Relaxed surfaces of Nd3NS3 (Pnma)

Miller indices refer to the conventional cell with roughly a = 12.3 Å, b = 4.0 Å, c = 13.2 Å. A slab's termination, or an adsorbate's site, needn't be the most stable one. Unless it was free, the lattice is the bulk crystal's, which may come from another functional.

A (100) slab (4 N, 12 Nd and 12 S atoms), relaxed in r2SCAN:
28
Lattice="4.0253 0 0 0 13.1748 0 0 0 27.2711" pbc="T T F"
S 1.006 9.196 7.71
Nd 3.019 11.283 8.056
S 1.006 13.172 8.721
S 3.019 5.158 9.546
Nd 3.019 8.178 9.563
Nd 3.019 2.007 10.03
N 3.019 10.504 10.109
N 1.006 2.641 11.078
Nd 1.006 11.211 11.168
Nd 1.006 4.927 11.427
S 1.006 8.003 11.597
S 3.019 0.116 12.174
Nd 1.006 1.815 13.245
S 3.019 4.014 13.35
S 1.006 10.602 13.922
Nd 3.019 8.402 14.026
S 1.006 6.704 15.097
S 3.019 1.416 15.674
Nd 3.019 11.514 15.844
Nd 3.019 4.623 16.103
N 3.019 9.228 16.193
N 1.006 3.916 17.163
Nd 1.006 8.594 17.242
Nd 1.006 1.591 17.708
S 1.006 11.746 17.725
S 3.019 6.584 18.55
Nd 1.006 4.696 19.215
S 3.019 2.609 19.561

A (100) slab with CO added as an adsorbate (1 C, 8 N, 24 Nd, 1 O and 24 S atoms), relaxed in r2SCAN with the first 38 atoms held:
58
Lattice="8.0506 0 0 0 13.1748 0 0 0 27.2711" pbc="T T F"
S 1.006 9.196 6.46
S 5.032 9.196 6.46
Nd 3.019 11.283 6.806
Nd 7.044 11.283 6.806
S 1.006 13.172 7.471
S 5.032 13.172 7.471
S 3.019 5.158 8.296
S 7.044 5.158 8.296
Nd 3.019 8.178 8.313
Nd 7.044 8.178 8.313
Nd 3.019 2.007 8.78
Nd 7.044 2.007 8.78
N 3.019 10.504 8.859
N 7.044 10.504 8.859
N 1.006 2.641 9.828
N 5.032 2.641 9.828
Nd 1.006 11.211 9.918
Nd 5.032 11.211 9.918
Nd 1.006 4.927 10.177
Nd 5.032 4.927 10.177
S 1.006 8.003 10.347
S 5.032 8.003 10.347
S 3.019 0.116 10.924
S 7.044 0.116 10.924
Nd 1.006 1.815 11.995
Nd 5.032 1.815 11.995
S 3.019 4.014 12.1
S 7.044 4.014 12.1
S 1.006 10.602 12.672
S 5.032 10.602 12.672
Nd 3.019 8.402 12.776
Nd 7.044 8.402 12.776
S 1.006 6.704 13.847
S 5.032 6.704 13.847
S 3.019 1.416 14.424
S 7.044 1.416 14.424
Nd 3.019 11.514 14.594
Nd 7.044 11.514 14.594
Nd 3.019 4.628 14.852
Nd 7.044 4.628 14.853
N 3.023 9.235 14.946
N 7.04 9.235 14.946
N 1.006 3.922 15.913
N 5.031 3.915 15.911
Nd 1.006 8.608 16.009
Nd 5.031 8.594 15.993
Nd 1.006 1.602 16.456
Nd 5.032 1.593 16.456
S 5.032 11.746 16.481
S 1.006 11.771 16.478
S 3.025 6.579 17.307
S 7.037 6.578 17.307
Nd 1.006 4.699 17.967
Nd 5.031 4.69 17.966
S 3.017 2.607 18.314
S 7.045 2.607 18.313
C 0.966 9.456 18.705
O 0.942 9.837 19.763

A (001) slab (4 N, 12 Nd and 12 S atoms), relaxed in r2SCAN:
28
Lattice="4.0253 0 0 0 12.2882 0 0 0 28.5541" pbc="T T F"
S 1.006 10.835 7.864
S 1.006 7.269 9.211
Nd 3.019 9.7 9.332
Nd 3.019 5.384 9.447
Nd 1.006 0.493 9.808
S 1.006 3.351 10.011
N 3.019 11.831 10.444
N 3.019 5.619 11.634
S 1.006 9.533 11.74
Nd 1.006 6.739 12.341
Nd 3.019 3.429 12.444
Nd 3.019 11.264 12.637
S 1.006 1.086 12.876
S 1.006 4.458 14.148
S 3.019 7.83 14.406
S 3.019 11.202 15.678
Nd 1.006 1.024 15.917
Nd 1.006 8.859 16.111
Nd 3.019 5.549 16.213
S 3.019 2.756 16.814
N 1.006 6.669 16.92
N 1.006 0.457 18.11
S 3.019 8.937 18.543
Nd 3.019 11.795 18.746
Nd 1.006 6.904 19.107
Nd 1.006 2.589 19.223
S 3.019 5.019 19.344
S 3.019 1.453 20.69

A (101) slab (8 N, 24 Nd and 24 S atoms), relaxed in r2SCAN:
56
Lattice="4.0253 0 0 0 18.016 0 0 0 34.074" pbc="T T F"
S 1.006 1.686 7.723
Nd 3.019 3.603 8.623
S 3.019 12.299 8.62
Nd 3.019 0.302 9.359
S 1.006 5.065 9.885
Nd 1.006 13.563 9.911
N 3.019 2.265 10.396
Nd 3.019 10.688 10.97
S 1.006 17.5 11.091
S 1.006 8.443 11.319
N 1.006 11.87 11.344
Nd 1.006 2.468 11.665
Nd 3.019 6.503 11.795
S 3.019 14.445 11.91
S 1.006 4.8 13.301
Nd 1.006 12.859 13.405
Nd 3.019 16.787 13.488
S 3.019 1.668 13.741
S 3.019 10.885 13.904
N 3.019 7.366 13.967
Nd 1.006 8.625 14.266
N 1.006 17.041 14.734
Nd 3.019 5.462 15.217
S 3.019 14.191 15.4
Nd 1.006 1.165 15.67
Nd 1.006 15.765 16.658
S 1.006 9.948 16.81
S 1.006 6.555 16.911
S 3.019 3.08 17.163
S 3.019 17.703 17.264
Nd 3.019 11.886 17.416
Nd 3.019 8.469 18.404
S 1.006 13.459 18.674
Nd 1.006 4.172 18.857
N 3.019 10.609 19.34
Nd 3.019 1.01 19.808
N 1.006 2.268 20.107
S 1.006 16.765 20.17
S 1.006 7.966 20.333
Nd 1.006 10.863 20.586
Nd 3.019 14.791 20.669
S 3.019 4.834 20.773
S 1.006 13.206 22.164
Nd 1.006 3.132 22.279
Nd 3.019 7.166 22.409
N 3.019 15.78 22.73
S 3.019 1.192 22.755
S 3.019 10.15 22.983
Nd 1.006 16.963 23.104
N 1.006 7.37 23.678
S 3.019 4.569 24.189
Nd 3.019 14.087 24.163
Nd 1.006 9.332 24.715
Nd 1.006 6.031 25.451
S 1.006 15.352 25.454
S 3.019 7.948 26.351
